Relaxed structures: amorphous SiO2/HfO2 with an oxide layer of 50% Li and 50% Te

Each slab has the added oxide between SiO2 below and HfO2 above. Learned potentials melted, quenched and relaxed it. DFT then relaxed only its middle, for up to 12 steps.

A slab (Hf24Li4O106Si24Te4), relaxed in r2SCAN:
162
Lattice="10.5 0 0 0 10.5 0 0 0 29" pbc="T T F"
O 2.17 0.05 5.338
O 9.89 1.242 5.298
O 4.675 0.869 5.364
O 7.197 1.579 5.541
O 4.207 8.718 5.7
O 5.341 3.475 5.819
Si 0.76 0.581 5.991
Si 3.661 10.243 5.968
Si 5.706 1.906 6.083
O 4.379 6.017 6.077
O 2.787 3.875 6.18
Si 8.631 1.666 6.291
Si 4.265 4.461 6.532
Si 4.683 7.5 6.69
O 0.191 9.733 6.698
O 0.354 4.46 6.848
O 1.183 1.843 6.916
O 8.65 3.185 6.88
O 6.298 7.531 6.952
Si 1.56 3.396 7.127
O 8.454 5.859 7.255
O 8.646 0.603 7.533
Si 9.352 4.511 7.484
O 3.704 10.429 7.593
O 5.608 1.663 7.7
Si 7.62 7.162 7.839
O 8.622 8.437 7.836
Si 9.533 9.768 7.84
O 3.813 7.754 8.046
O 4.452 4.374 8.157
Si 4.726 0.668 8.623
O 2.054 3.38 8.673
O 9.582 4.357 9.08
Si 3.273 4.276 9.269
O 2.686 5.768 9.396
O 7.142 6.931 9.393
O 9.983 10.027 9.382
O 5.685 10.147 9.43
Si 3.409 7.203 9.492
O 3.798 1.393 9.72
O 0.117 6.621 9.997
O 2.279 8.136 10.156
Si 10.087 5.133 10.377
O 4.704 7.088 10.417
O 1.619 0.177 10.583
O 3.908 3.853 10.685
Si 6.275 7.179 10.758
Si 0.104 10.207 10.86
Si 3.053 0.701 10.992
Si 1.028 7.527 10.987
Si 5.696 10.069 11.066
O 0.754 4.378 11.234
O 8.863 5.344 11.353
O 6.476 8.688 11.397
O 6.367 0.926 11.644
O 0.146 8.747 11.565
O 4.121 10.105 11.553
O 6.53 6.056 11.894
O 9.909 0.718 11.952
O 2.719 1.904 12.035
O 7.221 3.418 12.052
Si 3.554 3.299 12.157
Si 7.676 4.973 12.35
O 1.556 6.667 12.255
Si 1.285 5.097 12.627
Si 6.368 2.187 12.674
O 4.873 2.848 12.972
O 2.693 4.366 12.973
Te 0.428 1.4 13.547
O 0.25 4.991 13.798
O 8.127 5.089 13.863
O 1.239 10.352 13.961
O 6.774 1.737 14.139
Li 0.871 8.55 14.521
Li 7.906 3.308 14.726
O 9.668 1.344 15.089
O 3.932 0.481 15.309
Li 7.651 0.627 15.329
Hf 9.615 5.577 15.351
O 6.393 3.882 15.534
O 3.97 4.191 15.528
O 9.987 7.587 15.498
Hf 4.982 2.237 15.647
O 1.279 2.73 15.847
Te 5.635 5.554 15.857
O 2.249 8.489 15.919
O 9.254 3.693 16.049
O 7.509 6.301 16.09
O 7.297 9.531 16.184
Si 10.247 2.441 16.275
O 1.006 5.507 16.299
Te 2.732 10.19 16.591
O 6.368 1.427 16.765
Hf 8.405 8.03 16.844
Hf 2.455 4.194 16.854
O 3.923 2.461 17.388
Hf 1.03 7.305 17.458
O 5.633 5.115 17.724
O 3.099 6.009 17.659
O 9.55 6.315 17.718
O 10.168 1.931 17.792
O 4.278 9.811 17.788
Hf 6.355 10.23 17.845
O 9.934 8.927 17.88
Te 7.071 3.846 18.201
O 7.37 8.491 18.549
O 2.006 8.803 18.505
O 2.049 3.515 18.786
O 7.543 0.442 19.222
O 5.999 2.8 19.285
O 1.15 6.301 19.304
Hf 3.858 2.431 19.43
O 7.684 5.044 19.462
O 2.244 1.009 19.568
Hf 0.564 2.22 19.551
Hf 8.938 9.501 19.597
Hf 9.571 5.834 19.657
Hf 3.133 5.977 19.668
Hf 3.272 9.603 19.753
O 4.687 0.598 20.147
O 4.09 7.699 20.135
O 10.041 0.602 20.234
O 10.16 3.966 20.195
O 4.144 4.301 20.195
O 9.621 7.71 20.298
Li 7.123 1.815 20.472
O 3.252 2.397 21.856
O 8.503 2.391 21.852
O 3.245 5.906 21.86
O 8.496 5.901 21.853
O 3.243 9.404 21.857
O 8.493 9.401 21.85
O 0.53 2.398 22.044
O 5.779 2.399 22.044
O 0.523 5.9 22.051
O 5.771 5.901 22.054
O 0.521 9.402 22.051
O 5.771 9.4 22.052
Hf 4.658 0.651 22.339
Hf 9.908 0.65 22.336
Hf 4.663 4.148 22.34
Hf 9.914 4.146 22.335
Hf 4.656 7.652 22.345
Hf 9.908 7.651 22.337
Hf 1.996 2.398 23.438
Hf 7.247 2.396 23.435
Hf 1.994 5.901 23.442
Hf 7.246 5.899 23.437
Hf 1.991 9.402 23.441
Hf 7.244 9.399 23.437
O 8.537 0.645 23.81
O 3.287 0.651 23.813
O 3.29 4.149 23.809
O 8.541 4.145 23.803
O 3.285 7.656 23.817
O 8.537 7.651 23.808
O 0.844 0.654 23.866
O 6.096 0.652 23.865
O 0.85 4.148 23.864
O 6.102 4.147 23.865
O 6.097 7.65 23.867
O 0.844 7.651 23.864

A slab (Hf24Li4O106Si24Te4), relaxed in r2SCAN:
162
Lattice="10.5 0 0 0 10.5 0 0 0 29" pbc="T T F"
O 2.688 8.373 5.319
O 8.114 7.74 5.416
O 5.634 8.903 5.358
O 0.233 7.231 5.64
O 8.917 5.226 5.651
O 9.83 2.774 5.863
O 2.514 5.866 5.988
Si 4.132 8.754 6.02
O 1.936 1.716 6.139
O 7.098 3.295 6.067
Si 9.237 6.753 6.078
Si 1.753 7.309 6.166
Si 7.04 8.724 6.162
O 4.581 2.198 6.328
O 4.945 4.82 6.309
Si 8.638 3.799 6.364
O 7.721 10.191 6.382
O 3.812 10.216 6.628
O 10.269 0.332 6.735
Si 0.407 1.832 6.69
Si 5.612 3.394 6.732
Si 3.354 1.25 6.84
Si 3.883 5.871 6.884
O 4.424 7.41 6.908
Si 8.854 0.055 7.494
O 9.16 6.843 7.701
O 6.888 8.104 7.684
O 1.863 7.658 7.785
O 8.757 3.938 7.991
O 0.353 2.418 8.229
O 8.46 1.379 8.344
O 5.71 3.415 8.336
O 3.043 1.366 8.408
O 3.432 5.638 8.439
O 9.001 9.326 8.539
Si 8.254 7.881 8.556
Si 9.342 2.672 8.822
Si 2.546 6.866 9.063
O 1.281 6.197 9.818
Si 3.079 1.566 9.965
Si 5.468 3.323 9.952
O 7.999 7.444 10.064
O 3.318 7.822 10.087
O 3.914 2.929 10.275
O 9.422 2.975 10.415
O 5.864 4.771 10.546
O 3.833 0.269 10.585
O 1.589 1.516 10.577
O 6.343 2.233 10.813
Si 0.881 6 11.361
Si 8.467 7.257 11.596
O 7.975 0.465 11.744
O 0.753 4.447 11.702
O 9.95 6.659 11.679
Si 3.423 7.498 11.673
Si 10.002 3.407 11.92
O 4.737 6.637 11.927
Si 1.115 0.967 12.032
Si 5.894 5.515 11.98
O 0.086 10.201 11.953
Si 6.668 1.326 12.121
O 7.337 6.289 12.242
O 2.078 6.75 12.201
Si 3.865 10.466 12.173
O 3.701 8.879 12.445
O 8.518 8.592 12.488
O 5.341 0.476 12.599
Si 9.076 10.122 12.626
O 0.246 2.151 12.674
O 2.527 0.655 12.826
O 8.907 3.906 12.94
O 5.725 4.64 13.278
O 6.981 2.086 13.544
Li 7.635 4.868 13.783
O 9.076 0.115 14.139
Li 5.842 3.248 14.373
Te 5.438 8.117 14.493
Te 8.373 2.255 14.93
O 4.02 6.804 14.959
O 4.483 9.558 14.994
O 7.361 3.84 15.552
Te 4.18 5.02 15.613
Te 10.461 6.725 15.739
Li 8.963 9.853 15.849
O 7.438 1.036 16.008
O 2.385 4.782 16.022
O 6.454 7.742 15.998
O 1.433 7.791 16.106
O 9.162 7.92 16.276
Li 4.647 10.379 16.524
O 5.131 5.416 17.207
O 0.078 5.709 17.357
O 5.869 2.634 17.725
O 5.983 9.87 17.735
O 0.67 2.697 17.784
O 3.165 2.724 17.841
O 8.44 2.767 17.845
Hf 7.294 8.16 17.801
O 3.285 9.911 17.798
O 8.5 9.857 17.807
O 0.745 9.951 17.806
Hf 7.075 4.312 17.896
O 7.928 6.181 17.925
Hf 1.982 8.252 18.023
Hf 7.169 1.044 18.114
Hf 1.851 4.417 18.068
O 2.784 6.337 18.083
Hf 1.862 1.087 18.296
O 5.667 7.788 19.061
O 0.395 7.863 19.202
Hf 4.574 2.746 19.32
Hf 9.798 2.793 19.344
Hf 4.417 6.185 19.285
Hf 9.557 6.194 19.263
Hf 4.646 9.721 19.332
Hf 9.831 9.758 19.318
O 5.706 4.546 19.455
O 0.409 4.592 19.525
O 5.7 0.996 19.625
O 0.453 1.043 19.722
O 3.149 4.437 19.749
O 8.38 4.453 19.738
O 8.425 8.046 19.707
O 3.186 1.004 19.819
O 8.442 1.007 19.77
O 3.221 8.135 19.78
O 4.314 2.764 21.432
O 9.565 2.756 21.434
O 4.32 6.256 21.432
O 9.569 6.258 21.431
O 4.319 9.754 21.435
O 9.568 9.755 21.434
O 1.789 2.757 21.629
O 7.039 2.757 21.628
O 1.795 6.259 21.624
O 7.044 6.258 21.631
O 1.792 9.757 21.63
O 7.042 9.756 21.626
Hf 2.905 1.008 21.919
Hf 8.156 1.007 21.918
Hf 2.907 4.508 21.916
Hf 8.156 4.507 21.918
Hf 2.911 8.008 21.918
Hf 8.16 8.007 21.919
Hf 0.319 2.756 23.018
Hf 5.568 2.757 23.016
Hf 0.326 6.257 23.013
Hf 5.573 6.257 23.018
Hf 0.323 9.755 23.018
Hf 5.576 9.755 23.016
O 1.468 1.006 23.445
O 4.279 1.013 23.387
O 6.719 1.005 23.441
O 9.528 1.008 23.391
O 1.469 4.508 23.439
O 4.276 4.51 23.392
O 6.718 4.506 23.442
O 9.529 4.51 23.389
O 1.475 8.005 23.441
O 4.284 8.006 23.392
O 6.725 8.008 23.443
O 9.534 8.008 23.392

A slab (Hf24Li4O106Si24Te4), relaxed in r2SCAN:
162
Lattice="10.5 0 0 0 10.5 0 0 0 29" pbc="T T F"
O 8.064 9.692 5.267
O 6.904 7.275 5.508
O 8.141 2.042 5.708
O 1.685 6.778 5.778
O 9.667 7.594 5.783
O 1.143 9.414 5.772
O 4.306 6.373 5.905
Si 8.178 8.204 5.972
O 1.596 1.596 6.086
O 2.412 4.269 6.146
Si 8.206 0.493 6.262
Si 0.683 7.931 6.306
Si 2.838 5.842 6.432
O 10.346 3.455 6.461
Si 5.647 7.048 6.561
Si 0.858 0.258 6.654
Si 1.409 3.101 6.719
O 9.749 0.4 6.776
Si 8.802 3.103 6.785
O 8.108 4.556 6.96
O 5.395 8.51 7.29
O 6.993 0.261 7.357
O 7.948 8.412 7.593
O 6.148 6.028 7.709
O 0.767 7.976 7.936
O 2.857 6.079 8.026
Si 6.639 9.309 8.025
O 8.52 2.298 8.181
O 1.36 10.481 8.177
O 1.627 2.932 8.306
Si 7.375 5.182 8.277
Si 0.899 9.18 9.027
O 3.821 1.338 9.063
O 6.852 3.969 9.211
Si 2.905 2.554 9.34
O 8.353 6.038 9.271
O 3.681 3.986 9.415
Li 0.181 2.156 9.517
Si 3.34 5.572 9.526
Si 7.747 2.675 9.554
O 6.413 9.43 9.593
O 9.91 9.585 9.583
O 4.611 6.525 9.886
O 6.852 1.505 10.117
Li 3.642 0.11 10.32
O 1.888 8.929 10.287
O 9.029 2.922 10.54
O 1.829 2.138 10.597
Si 6.691 0.044 10.744
O 2.423 5.657 10.891
Si 8.289 6.43 10.862
Si 9.421 9.31 11.117
O 9.204 7.71 11.219
O 6.79 6.77 11.303
Si 5.193 6.743 11.388
O 8.061 10.108 11.486
O 5.346 0.096 11.61
O 8.782 5.206 11.784
Si 1.638 9.146 11.944
Si 9.306 3.701 11.977
O 4.71 8.126 12.032
O 0.159 9.872 11.993
Si 1.664 2.712 12.129
O 0.399 3.727 12.114
O 4.638 5.544 12.309
O 2.993 10.009 12.332
O 3.024 3.507 12.376
Si 3.042 5.145 12.386
Si 4.569 9.599 12.666
O 1.486 7.885 12.846
O 1.277 1.503 13.119
O 8.538 2.902 13.122
O 2.342 5.621 13.706
O 5.197 9.78 14.089
Hf 1.072 7.016 14.632
Si 8.413 2.599 14.743
Te 1.129 1.372 15.045
O 7.423 1.384 15.022
O 10.115 5.684 15.021
Te 8.073 5.918 15.123
O 9.939 2.25 15.269
O 2.219 2.773 15.324
O 7.967 4.012 15.435
Te 4.408 6.884 15.545
O 0.006 8.487 15.471
O 6.281 6.031 15.826
O 2.559 7.437 15.836
Hf 6.255 10.384 15.756
O 7.833 9.191 16.148
O 4.893 1.191 16.39
O 4.955 8.541 16.5
Li 2.662 3.767 16.778
O 3.964 5.481 16.789
O 8.539 6.473 16.964
Hf 9.479 8.774 17.096
O 10.128 0.112 17.585
O 1.096 3.223 17.997
Te 9.873 5.338 17.979
O 6.386 10.466 18.06
O 8.909 3.343 18.241
O 6.146 3.467 18.218
O 0.193 7.117 18.208
Hf 4.939 1.615 18.28
O 5.755 6.916 18.499
Hf 4.751 8.868 18.503
Hf 10.225 1.828 18.551
O 3.65 3.164 18.551
Hf 4.82 5.05 18.581
O 3.139 7.916 18.796
O 3.807 0.116 18.95
O 8.373 8.647 19.118
O 8.583 5.513 19.412
Hf 7.462 3.371 19.683
Hf 2.048 3.606 19.725
O 3.21 5.361 19.717
Hf 7.261 7.034 19.745
Hf 1.675 7.066 19.714
O 8.658 1.487 19.84
Hf 7.473 10.39 19.771
Li 2.114 10.275 19.996
O 6.13 1.678 20.14
O 0.693 5.143 20.081
O 0.942 1.812 20.163
O 6.188 5.105 20.233
O 6.024 8.803 20.227
O 0.88 8.722 20.298
O 2.018 3.455 21.853
O 7.273 3.451 21.861
O 7.273 6.945 21.858
O 2.022 6.95 21.853
O 2.018 10.448 21.852
O 7.267 10.454 21.86
O 4.743 3.451 22.047
O 9.994 6.954 22.05
O 9.987 10.451 22.045
O 9.993 3.455 22.057
O 4.745 6.951 22.055
O 4.741 10.453 22.055
Hf 0.603 1.701 22.333
Hf 5.858 1.703 22.344
Hf 0.608 5.205 22.338
Hf 5.86 5.2 22.341
Hf 0.607 8.704 22.335
Hf 5.856 8.702 22.341
Hf 3.27 3.45 23.437
Hf 8.521 3.452 23.448
Hf 3.27 6.95 23.441
Hf 8.523 6.951 23.443
Hf 8.521 10.45 23.442
Hf 3.267 10.45 23.44
O 1.971 1.701 23.806
O 7.224 1.705 23.82
O 1.972 5.206 23.816
O 7.224 5.201 23.819
O 1.974 8.703 23.81
O 7.226 8.7 23.811
O 4.412 1.705 23.865
O 9.666 1.696 23.861
O 4.414 5.197 23.86
O 9.668 5.206 23.866
O 4.415 8.7 23.866
O 9.668 8.703 23.863

A slab (Hf24Li4O106Si24Te4), relaxed in r2SCAN:
162
Lattice="10.5 0 0 0 10.5 0 0 0 29" pbc="T T F"
O 3.106 8.949 5.368
O 0.48 10.253 5.397
O 5.95 8.423 5.52
O 4.925 0.256 5.849
Si 4.584 9.181 6.046
O 8.492 9.428 5.956
O 8.967 1.576 6.098
Si 1.683 9.349 6.091
O 7.892 6.78 6.194
Si 9.61 0.079 6.276
Si 7.364 8.308 6.364
O 0.907 7.991 6.485
O 6.48 2.259 6.612
O 8.209 4.13 6.788
O 10.202 5.732 6.907
Si 8.014 2.541 7.02
Si 5.309 1.259 7.053
Si 8.597 5.654 7.138
O 3.987 2.076 7.421
O 2.145 10.183 7.403
Si 0.682 6.831 7.563
O 4.511 8.769 7.64
O 10.131 0.107 7.833
O 2.105 6.207 7.935
O 7.072 8.589 7.947
O 5.833 0.377 8.316
Si 1.116 0.447 8.396
O 1.533 2.036 8.382
O 8.243 2.182 8.592
Si 3.064 2.583 8.62
Si 5.747 9.278 8.586
O 3.358 4.165 8.687
O 8.265 6.064 8.688
Li 5.838 6.593 8.997
O 0.012 7.313 8.968
Si 2.675 5.5 9.255
O 0.835 4.447 9.371
O 4.063 6.537 9.543
Si 9.284 6.76 9.844
O 5.552 8.452 9.937
O 1.149 10.411 9.903
O 3.71 1.962 9.978
Si 7.879 2.417 10.146
O 6.308 2.895 10.243
O 9.034 3.408 10.628
Si 10.431 4.289 10.648
O 2.688 8.383 10.613
Si 4.233 7.797 10.823
O 8.695 7.971 10.769
Si 4.896 2.502 10.942
O 2.396 5.452 10.913
O 9.757 5.744 10.993
Si 1.702 9.546 11.137
O 7.885 1.155 11.174
O 4.38 3.841 11.693
O 0.435 8.903 11.933
O 4.956 1.296 12.036
O 0.666 3.67 12.009
Si 3.601 5.271 11.959
O 4.504 6.602 12.001
O 4.641 9.023 12.022
O 2.54 0.073 12.111
Si 9.383 8.493 12.164
Si 4.134 10.443 12.489
Si 8.512 0.812 12.632
O 10.034 1.366 12.651
O 8.496 9.712 12.727
Li 2.61 2.973 12.848
Si 0.056 2.793 13.222
O 2.934 4.814 13.375
O 9.341 7.386 13.376
O 7.81 1.452 13.971
O 9.326 3.543 14.007
O 4.301 10.488 14.102
O 1.317 2.474 14.202
Si 8.515 2.522 15.045
Te 2.21 5.292 15.11
O 3.004 6.939 15.064
Te 8.874 7.068 15.204
Li 1.705 8.453 15.189
Te 4.935 8.612 15.339
Te 4.943 1.463 15.483
O 0.541 9.997 15.598
O 3.467 4.11 15.847
O 7.335 3.159 15.937
O 0.051 7.387 15.946
O 8.274 8.702 15.864
O 3.189 1.247 16.011
Hf 1.148 1.372 15.982
O 9.697 1.971 15.993
O 5.893 10.303 15.975
O 3.367 9.058 16.262
O 5.78 7.795 16.836
Hf 10.224 9.183 17.273
O 5.12 2.265 17.382
O 1.52 2.702 17.598
O 1.89 5.332 17.623
O 8.606 10.447 17.734
O 1.388 0.129 17.816
Hf 6.801 3.801 17.794
O 5.127 4.932 17.849
O 8.442 4.96 17.787
Hf 3.266 3.812 17.899
Hf 6.994 9.079 17.981
Li 10.361 3.97 18.143
Hf 3.007 9.26 18.242
O 8.864 7.923 18.285
O 1.201 8.126 18.322
O 5.006 9.97 18.273
O 6.973 2.32 19.123
O 3.529 7.562 19.168
Hf 5.106 1.15 19.29
O 10.138 2.469 19.345
Hf 8.466 6.268 19.298
Hf 1.682 6.401 19.255
O 6.651 7.558 19.307
Hf 8.69 1.105 19.397
Hf 1.411 1.446 19.363
O 3.397 2.366 19.36
Hf 5.106 6.3 19.355
O 10.361 5.526 19.721
O 6.798 5.04 19.817
O 3.302 5.067 19.774
O 6.929 10.335 19.788
O 3.151 10.448 19.851
O 10.341 10.426 19.856
O 1.566 1.059 21.453
O 5.067 1.059 21.456
O 8.567 1.06 21.456
O 1.568 6.311 21.462
O 5.067 6.307 21.459
O 8.571 6.311 21.459
O 1.571 3.784 21.651
O 5.07 3.78 21.653
O 8.57 3.784 21.656
O 1.571 9.032 21.654
O 5.071 9.03 21.651
O 8.569 9.032 21.653
Hf 3.321 4.897 21.942
Hf 6.82 4.896 21.941
Hf 10.32 4.899 21.944
Hf 3.321 10.145 21.936
Hf 6.821 10.146 21.939
Hf 10.319 10.147 21.937
Hf 1.57 2.308 23.039
Hf 5.069 2.308 23.042
Hf 8.57 2.308 23.042
Hf 1.569 7.561 23.047
Hf 5.069 7.559 23.043
Hf 8.569 7.56 23.044
O 3.319 1.013 23.407
O 6.82 1.012 23.413
O 10.319 1.014 23.409
O 3.321 6.263 23.415
O 6.82 6.264 23.412
O 10.319 6.265 23.418
O 3.319 3.454 23.467
O 6.818 3.454 23.468
O 10.322 3.454 23.466
O 3.321 8.706 23.467
O 6.818 8.705 23.467
O 10.319 8.707 23.466

A slab (Hf24Li4O106Si24Te4), relaxed in r2SCAN:
162
Lattice="10.5 0 0 0 10.5 0 0 0 29" pbc="T T F"
O 5.563 3.87 5.397
O 8.309 4.967 5.411
O 2.836 3.386 5.631
O 0.028 6.51 5.67
O 0.514 9.245 5.786
O 0.252 3.848 5.894
O 1.137 1.319 6.089
Si 7.028 4.199 6.099
Si 9.777 5.136 6.133
O 6.629 0.207 6.291
O 9.182 0.542 6.31
O 7.637 2.713 6.307
Si 4.324 3.213 6.273
O 4.456 1.588 6.402
Si 1.472 2.885 6.367
Si 0.607 7.782 6.501
O 4.326 9.26 6.45
Si 0.201 0.11 6.622
Si 5.103 0.162 6.843
Si 7.81 1.194 6.807
O 2.194 7.564 6.819
O 6.644 5.121 7.394
Si 3.623 8.075 7.389
O 4.559 6.758 7.603
O 4.365 4.037 7.696
O 9.522 5.233 7.72
O 10.154 7.907 7.824
O 1.792 2.909 7.959
Si 5.218 5.362 8.162
O 0.399 10.289 8.243
O 7.838 1.337 8.409
O 5.194 0.178 8.451
O 3.38 8.829 8.815
Si 10.381 8.952 9.056
Si 9.509 4.903 9.328
Si 2.39 2.567 9.45
O 9.257 3.295 9.514
Si 4.593 9.624 9.493
O 4.017 2.46 9.552
Si 8.079 2.181 9.745
O 5.212 5.009 9.753
O 5.732 8.519 9.804
O 1.759 1.188 10.046
O 0.365 5.516 10.024
O 9.058 9.198 9.993
O 6.632 2.835 10.089
O 1.16 8.976 10.107
Si 5.138 3.407 10.246
O 8.291 5.542 10.194
O 2.078 3.747 10.516
Si 2.085 10.216 10.705
O 3.759 10.229 10.721
O 8.544 1.164 10.898
Si 1.527 5.175 11.143
O 2.731 6.327 11.261
Si 8.521 10.078 11.328
Si 6.158 8.371 11.355
Si 7.892 5.811 11.75
O 7.175 7.229 11.71
O 6.907 9.772 11.653
O 4.694 3.412 11.821
O 4.758 8.007 12.105
O 1.813 10.143 12.274
O 6.827 4.73 12.356
Li 1.695 2.975 12.477
Si 3.633 6.893 12.501
O 1.163 4.788 12.637
O 9.284 9.861 12.69
O 9.103 5.907 12.781
Si 5.376 4.356 12.937
Li 0.317 0.134 13.187
O 4.46 5.675 13.225
O 0.625 2.012 13.537
O 2.771 7.738 13.627
Te 3.13 9.683 13.835
Te 9.813 4.659 14.143
O 5.458 3.581 14.373
Te 8.102 0.352 14.775
O 3.114 1.968 14.779
O 1.559 10.083 14.755
O 0.15 6.134 14.994
Te 4.961 1.809 15.128
O 8.157 4.503 15.205
Hf 1.085 1.728 15.304
O 9.792 0.582 15.477
O 3.961 9.546 15.633
Li 5.232 5.192 15.653
O 7.23 1.826 15.775
O 0.595 3.682 15.851
Li 1.08 8.694 15.863
O 7.527 9.399 15.851
O 3.515 4.736 16.012
Hf 1.836 5.711 16.114
O 2.421 7.504 16.672
O 4.882 2.387 16.897
Hf 7.658 3.616 16.924
O 6.024 4.828 17.35
O 1.932 2.249 17.519
O 9.193 2.335 17.506
Hf 3.635 8.925 17.488
O 9.127 4.895 17.601
O 1.398 9.815 17.589
O 5.425 10.284 17.62
Hf 3.538 3.751 17.849
Hf 7.029 9.06 17.813
O 1.826 4.898 17.896
O 9.101 9.93 17.942
O 5.15 7.716 17.954
Hf 0.232 3.583 18.069
O 10.354 7.642 18.43
Si 0.043 9.217 18.353
O 7.514 7.355 18.701
O 7.069 2.199 18.822
Hf 5.795 5.988 19.003
Hf 1.978 0.956 19.15
Hf 5.44 1.093 19.13
Hf 8.843 1.153 19.137
Hf 9.122 6.134 19.182
O 3.724 2.158 19.292
O 4.135 4.887 19.387
O 3.536 10.03 19.373
O 0.219 2.048 19.452
O 7.163 10.206 19.556
O 0.038 4.778 19.693
O 7.383 4.979 19.681
O 0.301 10.058 19.71
O 1.998 0.833 21.258
O 5.502 0.83 21.257
O 9.001 0.834 21.258
O 2.006 6.083 21.271
O 5.505 6.082 21.271
O 9.008 6.088 21.277
O 2.002 3.556 21.462
O 5.504 3.555 21.46
O 9.004 3.56 21.466
O 2.006 8.803 21.455
O 5.504 8.801 21.456
O 9.005 8.806 21.463
Hf 0.256 9.921 21.739
Hf 3.755 9.92 21.738
Hf 7.253 9.919 21.741
Hf 0.254 4.674 21.759
Hf 3.754 4.671 21.751
Hf 7.254 4.674 21.756
Hf 2.001 2.081 22.846
Hf 5.502 2.081 22.845
Hf 9.001 2.081 22.847
Hf 2.007 7.337 22.853
Hf 5.505 7.335 22.854
Hf 9.007 7.338 22.86
O 0.249 0.786 23.215
O 3.752 0.788 23.209
O 7.251 0.787 23.214
O 0.262 6.041 23.235
O 3.757 6.04 23.226
O 7.255 6.04 23.232
O 0.252 3.228 23.28
O 3.752 3.229 23.275
O 7.251 3.228 23.279
O 0.259 8.484 23.273
O 3.756 8.485 23.274
O 7.253 8.483 23.275

A slab (Hf24Li4O106Si24Te4), relaxed in r2SCAN:
162
Lattice="10.5 0 0 0 10.5 0 0 0 29" pbc="T T F"
O 8.124 0.929 5.297
O 7.974 6.078 5.441
O 9.106 3.44 5.498
O 7.489 8.835 5.514
O 5.513 0.102 5.611
O 0.269 1.223 5.569
Si 9.298 1.867 5.936
Si 7.098 10.354 5.959
O 2.879 0.58 6.11
O 4.642 2.486 6.202
Si 8.251 4.642 6.22
O 5.643 7.14 6.235
Si 7.268 7.373 6.195
O 6.774 4.021 6.42
O 1.047 9.253 6.374
Si 1.318 0.357 6.49
Si 4.408 0.924 6.494
O 4.247 4.987 6.457
O 2.831 7.26 6.553
Si 5.257 3.793 6.889
Si 4.265 6.544 6.877
Si 1.547 7.996 7.28
O 7.22 0.104 7.571
O 9.171 1.807 7.556
O 9.016 5.047 7.609
O 0.276 7.023 7.563
O 8.074 7.434 7.628
O 1.049 0.831 8.027
O 4.71 0.629 8.084
Si 9.333 6.546 8.183
O 5.75 8.758 8.387
O 5.366 3.629 8.501
O 4.401 6.579 8.499
Si 6.03 10.327 8.625
Si 10.263 1.562 8.708
O 2.059 8.61 8.688
O 2.837 3.448 9.061
O 0.18 3.064 9.161
Si 5.131 7.695 9.445
Si 4.314 3.533 9.692
O 9.429 6.651 9.788
O 9.739 0.659 9.951
Si 1.488 3.527 9.955
O 6.405 0.11 10.166
Si 2.519 8.792 10.2
O 4.102 8.616 10.304
O 1.375 5.028 10.502
O 4.53 2.224 10.628
O 6.138 7.14 10.559
O 4.373 4.822 10.664
O 2.147 10.28 10.7
O 1.928 7.608 11.112
O 1.616 2.458 11.164
Si 9.434 7.192 11.322
O 9.735 8.803 11.266
Si 9.622 10.415 11.398
Si 1.796 0.965 11.737
Si 1.566 6.14 11.662
Si 6.618 10.424 11.769
O 8.187 0.257 12.069
O 8.061 6.846 12.059
Si 4.463 2.014 12.226
O 0.063 6.4 12.215
Si 6.469 7.297 12.206
O 0.342 0.508 12.348
Si 4.263 5.026 12.264
O 6.24 8.949 12.319
O 5.71 1.028 12.588
O 2.773 5.615 12.637
O 3.107 1.19 12.704
O 5.405 6.074 12.717
O 4.468 3.512 12.91
O 6.817 7.494 13.954
Te 2.321 9.027 14.407
O 3.977 8.248 14.669
Te 7.149 5.857 14.807
Li 5.729 8.855 14.783
O 1.293 7.661 15.032
O 5.996 2.716 15.457
Te 4.621 1.549 15.617
Te 0.721 3.413 15.663
O 1.768 4.932 15.819
Li 3.97 6.703 15.757
O 8.603 6.326 15.931
O 2.202 10.256 15.879
O 5.616 10.475 15.887
O 5.632 5.856 15.979
Li 10.452 7.222 16.128
O 9.464 3.805 16.159
Li 7.649 2.599 16.358
O 4.251 1.405 17.528
O 1.193 3.149 17.456
O 0.123 8.862 17.645
O 3.871 3.941 17.746
O 7.215 3.899 17.656
O 3.68 6.481 17.71
O 0.17 0.9 17.791
O 7.476 1.165 17.773
Hf 8.878 5.182 17.814
O 0.289 6.066 17.792
O 7.354 9.113 17.765
O 3.815 9.312 17.911
Hf 1.86 10.099 17.919
Hf 5.543 5.126 18.029
O 7.231 6.363 18.004
Hf 2.172 5.051 18.05
Hf 5.646 10.263 18.078
Hf 9.038 10.219 18.243
O 9.278 3.537 19.085
Hf 0.423 2.33 19.256
Hf 3.88 2.538 19.279
Hf 7.383 2.515 19.262
Hf 0.264 7.542 19.29
Hf 3.778 7.767 19.3
Hf 7.3 7.745 19.373
O 1.928 8.771 19.448
O 2.178 1.008 19.502
O 5.617 3.599 19.537
O 2.091 3.624 19.605
O 5.583 8.831 19.57
O 5.588 1.051 19.7
O 2.056 6.293 19.735
O 5.42 6.305 19.732
O 9.061 6.258 19.711
O 9.078 8.822 19.68
O 9.077 1.064 19.798
O 0.319 2.168 21.407
O 3.819 2.175 21.403
O 7.319 2.176 21.405
O 0.323 7.418 21.41
O 3.82 7.427 21.408
O 7.319 7.428 21.411
O 0.321 4.893 21.601
O 3.82 4.901 21.604
O 7.323 4.902 21.599
O 0.32 10.142 21.592
O 3.821 10.149 21.606
O 7.319 10.149 21.604
Hf 2.069 0.763 21.885
Hf 5.569 0.766 21.891
Hf 9.071 0.765 21.886
Hf 2.07 6.014 21.893
Hf 5.571 6.018 21.889
Hf 9.074 6.016 21.892
Hf 0.319 3.425 22.992
Hf 3.819 3.428 22.989
Hf 7.32 3.432 22.988
Hf 0.32 8.68 22.99
Hf 3.819 8.678 22.994
Hf 7.319 8.681 22.995
O 2.068 2.133 23.357
O 5.567 2.138 23.36
O 9.069 2.135 23.359
O 2.068 4.575 23.421
O 5.572 4.578 23.413
O 9.07 4.577 23.418
O 2.073 7.385 23.365
O 5.568 7.387 23.363
O 9.07 7.387 23.363
O 2.065 9.827 23.416
O 5.57 9.829 23.422
O 9.074 9.829 23.415
